Relaxed structures: Fm-3m Co2FeGa(111) on P63/mmc Zn(0001)

3 cells of Co2FeGa(111) on 7 of Zn(0001), with [1-21] along [5-4-10]; the film is strained by +0.4% and +0.4% in the plane and −0.5% along its normal. The learned potential PET-MAD placed the film on the substrate, for up to three pairs of terminations. DFT then relaxed up to 6 Å on each side of the interface, with the rest of the substrate held and the rest of the film rigid, and the same atoms of each slab alone.

The interface (24 Co, 12 Fe, 12 Ga and 35 Zn atoms), relaxed in r2SCAN+rVV10:
83
Lattice="-1.3139 6.8271 0 -5.2555 -4.5514 0 0 0 38.4" pbc="T T F"
Zn -5.263 -1.517 7.642
Zn -2.636 -1.517 7.642
Zn -3.95 0.759 7.642
Zn -1.322 0.759 7.642
Zn -5.263 3.034 7.642
Zn -2.636 3.034 7.642
Zn -1.322 5.31 7.642
Zn -5.261 -3.035 10.02
Zn -3.947 -0.759 10.02
Zn -1.319 -0.759 10.02
Zn -5.261 1.516 10.02
Zn -2.633 1.516 10.02
Zn -3.947 3.792 10.02
Zn -1.319 3.792 10.02
Zn -5.255 -1.517 12.316
Zn -2.628 -1.517 12.316
Zn -3.942 0.759 12.316
Zn -1.314 0.759 12.316
Zn -5.255 3.034 12.316
Zn -2.628 3.034 12.316
Zn -1.314 5.31 12.316
Zn -1.43 -0.63 14.461
Zn -5.072 1.567 14.457
Zn -1.362 3.615 14.461
Zn -5.243 -3.105 14.723
Zn -4.003 -0.722 14.737
Zn -3.879 3.837 14.738
Zn -2.613 1.518 15.891
Zn -1.298 5.308 16.302
Zn -2.422 -0.921 16.856
Zn -4.824 2.57 16.853
Zn -0.593 2.897 16.852
Zn -4.406 0.096 17.825
Zn -0.49 0.674 17.827
Zn -2.946 3.774 17.822
Co -3.926 -2.279 18.555
Co -2.616 1.515 18.551
Co -1.302 5.309 18.675
Fe -2.199 -0.763 19.442
Fe -4.797 2.293 19.444
Fe -0.847 3.015 19.439
Co -3.048 3.793 20.249
Co -4.37 -0.003 20.251
Co -0.423 0.753 20.251
Ga -3.927 -2.279 21.039
Ga -2.614 1.515 21.04
Ga -1.3 5.307 21.091
Co -2.182 -0.76 21.868
Co -4.799 2.277 21.868
Co -0.86 3.025 21.867
Fe -4.365 -0.004 22.694
Fe -0.425 0.756 22.694
Fe -3.052 3.79 22.694
Co -3.928 -2.28 23.501
Co -2.614 1.513 23.499
Co -1.299 5.307 23.51
Ga -2.176 -0.762 24.325
Ga -4.804 2.272 24.325
Ga -0.863 3.031 24.325
Co -4.366 -0.004 25.137
Co -0.425 0.755 25.137
Co -3.052 3.789 25.137
Fe -3.928 -2.279 25.949
Fe -2.615 1.514 25.949
Fe -1.301 5.306 25.949
Co -2.176 -0.762 26.762
Co -4.804 2.272 26.762
Co -0.863 3.031 26.762
Ga -4.366 -0.004 27.574
Ga -0.425 0.755 27.574
Ga -3.052 3.789 27.574
Co -3.928 -2.279 28.386
Co -2.615 1.514 28.386
Co -1.301 5.306 28.386
Fe -2.176 -0.762 29.198
Fe -4.804 2.272 29.198
Fe -0.863 3.031 29.198
Co -4.366 -0.004 30.01
Co -0.425 0.755 30.01
Co -3.052 3.789 30.01
Ga -3.928 -2.279 30.822
Ga -2.615 1.514 30.822
Ga -1.301 5.306 30.822

The strained slab of Fm-3m Co2FeGa(111) alone (24 Co, 12 Fe and 12 Ga atoms), relaxed in r2SCAN+rVV10:
48
Lattice="-1.3139 6.8271 0 -5.2555 -4.5514 0 0 0 25.6" pbc="T T F"
Co -3.922 -2.284 6.746
Co -2.608 1.509 6.746
Co -1.294 5.302 6.746
Fe -2.169 -0.767 7.581
Fe -4.797 2.268 7.581
Fe -0.856 3.026 7.581
Co -4.36 -0.008 8.19
Co -0.418 0.751 8.19
Co -3.046 3.785 8.19
Ga -3.923 -2.283 9.142
Ga -2.609 1.509 9.142
Ga -1.295 5.303 9.142
Co -2.172 -0.766 9.943
Co -4.8 2.268 9.943
Co -0.858 3.027 9.943
Fe -4.362 -0.007 10.748
Fe -0.42 0.752 10.748
Fe -3.048 3.786 10.748
Co -3.925 -2.283 11.565
Co -2.611 1.51 11.565
Co -1.297 5.303 11.565
Ga -2.175 -0.765 12.394
Ga -4.803 2.27 12.394
Ga -0.861 3.028 12.394
Co -4.365 -0.006 13.206
Co -0.423 0.752 13.206
Co -3.051 3.787 13.206
Fe -3.927 -2.282 14.018
Fe -2.613 1.511 14.018
Fe -1.299 5.304 14.018
Co -2.175 -0.765 14.831
Co -4.803 2.27 14.831
Co -0.861 3.028 14.831
Ga -4.365 -0.006 15.643
Ga -0.423 0.752 15.643
Ga -3.051 3.787 15.643
Co -3.927 -2.282 16.455
Co -2.613 1.511 16.455
Co -1.299 5.304 16.455
Fe -2.175 -0.765 17.267
Fe -4.803 2.27 17.267
Fe -0.861 3.028 17.267
Co -4.365 -0.006 18.079
Co -0.423 0.752 18.079
Co -3.051 3.787 18.079
Ga -3.927 -2.282 18.891
Ga -2.613 1.511 18.891
Ga -1.299 5.304 18.891
